Relaxed structures: P63/mmc Mg(10-10) on I4/mmm TiH2(101)

2 cells of Mg(10-10) on 4 of TiH2(101), with [1-213] along [11-1]; the film is strained by +1.7% and +0.3% in the plane and −0.6% along its normal. The learned potential PET-MAD placed the film on the substrate, for up to three pairs of terminations. DFT then relaxed up to 6 Å on each side of the interface, with the rest of the substrate held and the rest of the film rigid, and the same atoms of each slab alone.

The interface (32 H, 20 Mg and 16 Ti atoms), relaxed in r2SCAN+rVV10:
68
Lattice="6.1459 0 0 -2.8263 5.4575 0 0 0 35.84" pbc="T T F"
H 0.512 1.544 6.871
H 3.585 1.544 6.871
H -0.901 4.272 6.871
H 2.172 4.272 6.871
Ti -0.996 2.461 7.655
Ti 2.077 2.461 7.655
Ti -2.409 5.189 7.655
Ti 0.664 5.189 7.655
H 1.957 0.664 8.246
H 5.03 0.664 8.246
H 0.544 3.393 8.246
H 3.616 3.393 8.246
H -1.061 2.504 9.497
H 2.012 2.504 9.497
H -2.474 5.233 9.497
H 0.599 5.233 9.497
Ti 1.892 0.712 10.153
Ti 4.965 0.712 10.153
Ti 0.479 3.441 10.153
Ti 3.552 3.441 10.153
H 0.359 1.643 10.769
H 3.432 1.643 10.769
H -1.054 4.372 10.769
H 2.019 4.372 10.769
H 1.788 0.777 12.056
H 4.86 0.777 12.054
H 0.374 3.506 12.054
H 3.448 3.506 12.056
Ti 0.243 1.717 12.68
Ti 3.323 1.713 12.683
Ti -1.163 4.441 12.683
Ti 1.903 4.446 12.68
H -1.276 2.64 13.347
H 1.801 2.638 13.332
H -2.685 5.367 13.332
H 0.384 5.369 13.347
H 0.203 1.741 14.601
H 3.285 1.735 14.613
H -1.201 4.464 14.613
H 1.863 4.47 14.601
Ti 1.742 2.674 15.238
Ti -2.744 5.402 15.238
Ti -1.31 2.661 15.283
Ti 0.35 5.39 15.283
H 1.643 0.865 15.813
H 3.303 3.593 15.813
H 4.729 0.857 15.892
H 0.243 3.585 15.892
Mg 1.602 0.888 17.769
Mg 3.262 3.617 17.769
Mg 4.642 0.908 17.934
Mg 0.155 3.637 17.934
Mg 1.918 2.564 20.252
Mg -2.569 5.292 20.252
Mg -1.152 2.561 20.798
Mg 0.508 5.29 20.798
Mg 1.176 1.146 22.819
Mg 2.836 3.874 22.819
Mg 4.247 1.144 23.702
Mg -0.239 3.873 23.702
Mg 2.008 2.51 25.57
Mg -2.478 5.239 25.57
Mg -1.066 2.507 26.38
Mg 0.593 5.236 26.38
Mg 1.18 1.141 28.328
Mg 2.84 3.87 28.328
Mg 4.254 1.14 29.043
Mg -0.232 3.869 29.043

The slab of I4/mmm TiH2(101) alone (32 H and 16 Ti atoms), relaxed in r2SCAN+rVV10:
48
Lattice="6.1459 0 0 -2.8263 5.4575 0 0 0 22.4" pbc="T T F"
H 0.512 1.544 6.668
H 3.585 1.544 6.668
H -0.901 4.272 6.668
H 2.172 4.272 6.668
Ti -0.996 2.461 7.453
Ti 2.077 2.461 7.453
Ti -2.409 5.189 7.453
Ti 0.664 5.189 7.453
H 1.957 0.664 8.044
H 5.03 0.664 8.044
H 0.544 3.393 8.044
H 3.616 3.393 8.044
H -1.061 2.504 9.295
H 2.012 2.504 9.295
H -2.474 5.233 9.295
H 0.599 5.233 9.295
Ti 1.892 0.712 9.951
Ti 4.965 0.712 9.951
Ti 0.479 3.441 9.951
Ti 3.552 3.441 9.951
H 0.359 1.643 10.566
H 3.432 1.643 10.566
H -1.054 4.372 10.566
H 2.019 4.372 10.566
H 1.767 0.796 11.845
H 4.84 0.796 11.845
H 0.354 3.525 11.845
H 3.427 3.524 11.845
Ti 0.227 1.734 12.464
Ti 3.3 1.734 12.464
Ti -1.186 4.462 12.464
Ti 1.887 4.462 12.464
H -1.307 2.668 13.139
H 1.766 2.668 13.139
H -2.72 5.397 13.139
H 0.353 5.397 13.139
H 0.135 1.797 14.418
H 3.208 1.797 14.418
H -1.278 4.525 14.418
H 1.795 4.525 14.418
Ti 0.011 0.004 15.007
Ti 3.084 0.004 15.007
Ti -1.402 2.733 15.007
Ti 1.671 2.733 15.007
H 1.577 0.921 15.848
H 4.649 0.921 15.848
H 0.163 3.649 15.848
H 3.236 3.649 15.848

The strained slab of P63/mmc Mg(10-10) alone (20 Mg atoms), relaxed in r2SCAN+rVV10:
20
Lattice="6.1459 0 0 -2.8263 5.4575 0 0 0 25.6" pbc="T T F"
Mg 1.146 1.153 7.018
Mg 2.806 3.882 7.018
Mg 4.218 1.154 7.733
Mg -0.268 3.882 7.733
Mg 1.973 2.521 9.68
Mg -2.513 5.249 9.68
Mg -1.1 2.522 10.492
Mg 0.559 5.251 10.492
Mg 1.14 1.157 12.358
Mg 2.8 3.886 12.358
Mg 4.212 1.156 13.24
Mg -0.274 3.885 13.24
Mg 1.972 2.522 15.108
Mg -2.514 5.251 15.108
Mg -1.102 2.519 15.918
Mg 0.558 5.248 15.918
Mg 1.144 1.153 17.866
Mg 2.804 3.881 17.866
Mg 4.218 1.152 18.582
Mg -0.268 3.88 18.582
